Relaxed structures from a DFT study of these cases:
- Ru in place of one Si atom in the top plane of the Si-terminated NiSi2(111) surface
- Ru in place of one Si atom 1.4 Å below the Si-terminated NiSi2(111) surface
- Ru in place of one Si atom 3.0 Å below the Si-terminated NiSi2(111) surface
- Ru in place of one Si atom 4.6 Å below the Si-terminated NiSi2(111) surface

They can include metastable forms, forms that only their symmetry keeps from distorting, and reference structures, such as a clean host or a free molecule. Many lattices were held, and may come from another functional. Learned potentials proposed many of the starting structures, and made any amorphous part.

A slab (16 Ni, 1 Ru and 31 Si atoms), relaxed in rev-vdW-DF2 with the first 16 atoms held:
48
Lattice="7.6835 0 0 -3.8417 6.6541 0 0 0 24.5" pbc="T T F"
Si 0 2.218 5.5
Si 3.842 2.218 5.5
Si -1.921 5.545 5.5
Si 1.921 5.545 5.5
Ni 1.921 1.109 6.284
Ni 5.763 1.109 6.284
Ni 0 4.436 6.284
Ni 3.842 4.436 6.284
Si 0 0 7.068
Si 3.842 0 7.068
Si -1.921 3.327 7.068
Si 1.921 3.327 7.068
Si 1.921 1.109 8.637
Si 5.763 1.109 8.637
Si 0 4.436 8.637
Si 3.842 4.436 8.637
Ni 0 0 9.395
Ni -1.914 3.331 9.432
Ni 1.914 3.331 9.431
Ni 0 6.646 9.432
Si 3.842 2.218 10.192
Si 0 2.216 10.254
Si -1.923 5.546 10.254
Si 1.923 5.546 10.254
Si 0.001 -0.001 11.699
Si -1.9 3.338 11.807
Si 1.902 3.338 11.807
Si 0.001 6.631 11.807
Ni 3.843 2.218 12.473
Ni 0.001 2.244 12.596
Ni -1.897 5.531 12.596
Ni 1.898 5.531 12.596
Si 2.022 1.166 13.349
Si 5.663 1.166 13.349
Si 3.842 4.32 13.349
Si 0.001 4.435 13.504
Ru -3.841 6.653 14.112
Si 3.843 2.217 14.922
Si 0.001 2.269 15.157
Si -1.875 5.519 15.157
Si 1.877 5.518 15.157
Ni 1.977 1.14 15.633
Ni 5.708 1.14 15.633
Ni 3.843 4.371 15.633
Ni 0.001 4.435 15.794
Si 3.843 0.045 16.499
Si 1.962 3.303 16.498
Si 5.724 3.303 16.498

A slab (16 Ni, 1 Ru and 31 Si atoms), relaxed in rev-vdW-DF2 with the first 16 atoms held:
48
Lattice="7.6835 0 0 -3.8417 6.6541 0 0 0 24.5" pbc="T T F"
Si 0 2.218 5.5
Si 3.842 2.218 5.5
Si -1.921 5.545 5.5
Si 1.921 5.545 5.5
Ni 1.921 1.109 6.284
Ni 5.763 1.109 6.284
Ni 0 4.436 6.284
Ni 3.842 4.436 6.284
Si 0 0 7.068
Si 3.842 0 7.068
Si -1.921 3.327 7.068
Si 1.921 3.327 7.068
Si 1.921 1.109 8.637
Si 5.763 1.109 8.637
Si 0 4.436 8.637
Si 3.842 4.436 8.637
Ni 0.017 0.01 9.414
Ni 3.825 0.01 9.414
Ni -1.921 3.327 9.411
Ni 1.921 3.308 9.414
Si 1.921 5.545 10.158
Si -0.015 2.227 10.271
Si 3.857 2.227 10.271
Si -1.921 5.528 10.271
Si 0.021 0.012 11.789
Si 3.82 0.012 11.789
Si -1.921 3.327 11.834
Si 1.921 3.303 11.789
Ni 1.921 5.545 12.382
Ni -0.016 2.228 12.616
Ni 3.858 2.228 12.616
Ni -1.921 5.527 12.616
Si 1.921 1.109 13.35
Si 5.763 0.997 13.486
Si 0.097 4.492 13.486
Si 3.745 4.492 13.486
Ru 1.921 5.546 14.927
Si -0.034 2.238 14.985
Si 3.876 2.238 14.985
Si -1.921 5.506 14.985
Ni 1.921 1.109 15.621
Ni 5.763 1.231 15.838
Ni -0.106 4.375 15.838
Ni 3.947 4.376 15.838
Si 1.921 3.366 16.246
Si 0.034 6.635 16.246
Si 3.809 6.635 16.246
Si -1.922 3.328 16.653

A slab (16 Ni, 1 Ru and 31 Si atoms), relaxed in rev-vdW-DF2 with the first 16 atoms held:
48
Lattice="7.6835 0 0 -3.8417 6.6541 0 0 0 24.5" pbc="T T F"
Si 0 2.218 5.5
Si 3.842 2.218 5.5
Si -1.921 5.545 5.5
Si 1.921 5.545 5.5
Ni 1.921 1.109 6.284
Ni 5.763 1.109 6.284
Ni 0 4.436 6.284
Ni 3.842 4.436 6.284
Si 0 0 7.068
Si 3.842 0 7.068
Si -1.921 3.327 7.068
Si 1.921 3.327 7.068
Si 1.921 1.109 8.637
Si 5.763 1.109 8.637
Si 0 4.436 8.637
Si 3.842 4.436 8.637
Ni 0 0.006 9.405
Ni 1.933 3.324 9.426
Ni 5.75 3.324 9.426
Ni 0 6.653 9.395
Si 0 2.241 10.235
Si -1.929 5.541 10.241
Si 1.929 5.541 10.241
Si 3.842 2.209 10.288
Si 0 6.552 11.701
Si 0.001 0.039 11.763
Si -1.888 3.37 11.842
Si 1.889 3.37 11.842
Ni 0 2.237 12.526
Ni 3.842 2.218 12.581
Ni -1.995 5.586 12.551
Ni 1.996 5.586 12.551
Si 1.814 1.174 13.343
Si 5.87 1.174 13.343
Si 3.842 4.425 13.383
Ru 3.842 0.021 14.124
Si 0 2.252 14.907
Si -1.941 5.409 14.947
Si 1.942 5.408 14.946
Si 3.842 2.244 15.042
Ni 1.914 1.051 15.71
Ni 5.77 1.051 15.71
Ni 3.842 4.387 15.718
Ni 0 4.42 15.791
Si 3.842 6.624 16.322
Si 1.896 3.278 16.415
Si 5.788 3.278 16.415
Si 0 6.602 16.683

A slab (16 Ni, 1 Ru and 31 Si atoms), relaxed in rev-vdW-DF2 with the first 16 atoms held:
48
Lattice="7.6835 0 0 -3.8417 6.6541 0 0 0 24.5" pbc="T T F"
Si 0 2.218 5.5
Si 3.842 2.218 5.5
Si -1.921 5.545 5.5
Si 1.921 5.545 5.5
Ni 1.921 1.109 6.284
Ni 5.763 1.109 6.284
Ni 0 4.436 6.284
Ni 3.842 4.436 6.284
Si 0 0 7.068
Si 3.842 0 7.068
Si -1.921 3.327 7.068
Si 1.921 3.327 7.068
Si 1.921 1.109 8.637
Si 5.763 1.109 8.637
Si 0 4.436 8.637
Si 3.842 4.436 8.637
Ni 0 0 9.371
Ni 3.842 -0.001 9.423
Ni -1.92 3.327 9.423
Ni 1.92 3.327 9.423
Si 0 2.213 10.187
Si -1.925 5.547 10.187
Si 1.925 5.547 10.187
Si 3.842 2.218 10.272
Si 0 0 11.721
Si -1.847 3.37 11.865
Si 1.847 3.37 11.865
Si 0 6.569 11.865
Ni 0 2.121 12.465
Ni -2.005 5.594 12.465
Ni 2.006 5.594 12.465
Ni 3.842 2.218 12.566
Si 1.913 1.105 13.312
Si 5.77 1.105 13.313
Si 3.842 4.445 13.312
Ru 0 4.437 13.575
Si 3.842 2.219 14.929
Si 0 2.342 14.889
Si -1.814 5.484 14.889
Si 1.814 5.485 14.888
Ni 1.922 1.111 15.613
Ni 5.762 1.111 15.614
Ni 3.842 4.437 15.613
Ni 0 4.438 16.147
Si 0 0.001 16.219
Si 3.842 0.054 16.429
Si 1.967 3.302 16.429
Si 5.717 3.302 16.429

A slab (16 Ni, 1 Ru and 31 Si atoms), relaxed in rev-vdW-DF2 with the first 16 atoms held:
48
Lattice="7.6835 0 0 -3.8417 6.6541 0 0 0 24.5" pbc="T T F"
Si 0 2.218 5.5
Si 3.842 2.218 5.5
Si -1.921 5.545 5.5
Si 1.921 5.545 5.5
Ni 1.921 1.109 6.284
Ni 5.763 1.109 6.284
Ni 0 4.436 6.284
Ni 3.842 4.436 6.284
Si 0 0 7.068
Si 3.842 0 7.068
Si -1.921 3.327 7.068
Si 1.921 3.327 7.068
Si 1.921 1.109 8.637
Si 5.763 1.109 8.637
Si 0 4.436 8.637
Si 3.842 4.436 8.637
Ni 0 0 9.364
Ni -1.912 3.332 9.399
Ni 1.912 3.332 9.399
Ni 0 6.644 9.399
Si 3.842 2.218 10.171
Si 0 2.143 10.273
Si -1.985 5.583 10.273
Si 1.986 5.583 10.272
Si -1.895 3.343 11.738
Si 1.897 3.343 11.738
Si 0.001 6.626 11.738
Ni 3.843 2.219 12.472
Ni 0.001 2.319 12.597
Ni -1.833 5.496 12.596
Ni 1.835 5.496 12.596
Si 1.952 1.128 13.183
Si 5.734 1.127 13.183
Si 3.843 4.404 13.183
Si 0.001 4.438 13.5
Ru 0.002 0.002 14.081
Si 3.844 2.22 14.827
Si 0.002 2.338 14.999
Si -1.817 5.488 14.999
Si 1.821 5.488 14.999
Ni 1.935 1.118 15.61
Ni 5.753 1.118 15.611
Ni 3.843 4.425 15.61
Ni 0.002 4.438 15.925
Si 3.844 0.061 16.416
Si 1.974 3.3 16.416
Si 5.713 3.3 16.416
Si 0.002 0.002 16.568

A slab (16 Ni, 1 Ru and 31 Si atoms), relaxed in rev-vdW-DF2 with the first 16 atoms held:
48
Lattice="7.6835 0 0 -3.8417 6.6541 0 0 0 24.5" pbc="T T F"
Si 0 2.218 5.5
Si 3.842 2.218 5.5
Si -1.921 5.545 5.5
Si 1.921 5.545 5.5
Ni 1.921 1.109 6.284
Ni 5.763 1.109 6.284
Ni 0 4.436 6.284
Ni 3.842 4.436 6.284
Si 0 0 7.068
Si 3.842 0 7.068
Si -1.921 3.327 7.068
Si 1.921 3.327 7.068
Si 1.921 1.109 8.637
Si 5.763 1.109 8.637
Si 0 4.436 8.637
Si 3.842 4.436 8.637
Ni 0 0 9.269
Ni -1.91 3.334 9.437
Ni 1.91 3.333 9.437
Ni 0 6.641 9.437
Si 3.842 2.218 10.233
Si 0 2.123 10.36
Si -2.004 5.593 10.36
Si 2.004 5.593 10.36
Ru 0 0 11.765
Si -1.91 3.333 11.799
Si 1.91 3.333 11.799
Si 0 6.642 11.799
Ni 3.842 2.218 12.558
Ni 0 2.373 12.725
Ni -1.787 5.468 12.725
Ni 1.787 5.468 12.725
Si 1.833 1.058 13.288
Si 5.85 1.059 13.288
Si 3.842 4.538 13.288
Si 0 4.436 13.59
Si 3.842 2.218 14.894
Si 0 2.254 15.047
Si -1.89 5.527 15.047
Si 1.89 5.527 15.047
Ni 1.929 1.114 15.654
Ni 5.754 1.114 15.654
Ni 3.842 4.426 15.654
Ni 0 4.436 15.924
Si 0 0 16.394
Si 3.842 0.047 16.452
Si 1.962 3.303 16.453
Si 5.722 3.303 16.453
